Relaxed surfaces of Bi2O3 (P31c)

Miller indices refer to the conventional cell with roughly a = 7.8 Å, c = 6.0 Å. A slab's termination, or an adsorbate's site, needn't be the most stable one. Unless it was free, the lattice is the bulk crystal's, which may come from another functional.

A (10-10) slab (16 Bi and 24 O atoms), relaxed in r2SCAN:
40
Lattice="6.0882 0 0 0 7.8032 0 0 0 28.0835" pbc="T T F"
O 4.756 2.452 7.812
O 4.291 5.56 8.044
Bi 3.302 7.573 8.361
Bi 3.27 3.702 8.469
O 5.316 7.73 9.068
Bi 6.017 5.69 9.522
Bi 5.962 1.997 9.593
O 2.792 1.541 9.699
O 2.249 6.436 9.809
O 4.475 3.753 10.227
O 1.242 3.681 11.238
O 5.391 6.241 11.489
O 5.208 1.396 11.587
Bi 3.037 2.08 11.705
Bi 2.891 5.959 11.968
O 2.159 0.143 12.275
Bi 6.034 3.956 12.869
Bi 5.982 7.659 13
O 1.175 5.599 13.493
O 4.142 6.569 13.911
O 1.098 2.667 14.172
O 4.219 1.697 14.59
Bi 2.938 3.757 15.083
Bi 2.989 0.055 15.214
O 5.203 4.045 15.808
Bi 5.935 2.058 16.116
Bi 6.081 5.982 16.378
O 2.164 5.298 16.497
O 2.347 2.339 16.595
O 4.286 7.582 16.845
O 1.431 7.654 17.856
O 5.294 2.534 18.275
O 5.836 5.442 18.384
Bi 2.918 5.899 18.49
Bi 2.973 1.789 18.562
O 2.272 3.829 19.016
Bi 0.226 7.603 19.615
Bi 0.258 3.672 19.723
O 1.247 1.658 20.039
O 1.712 6.353 20.271
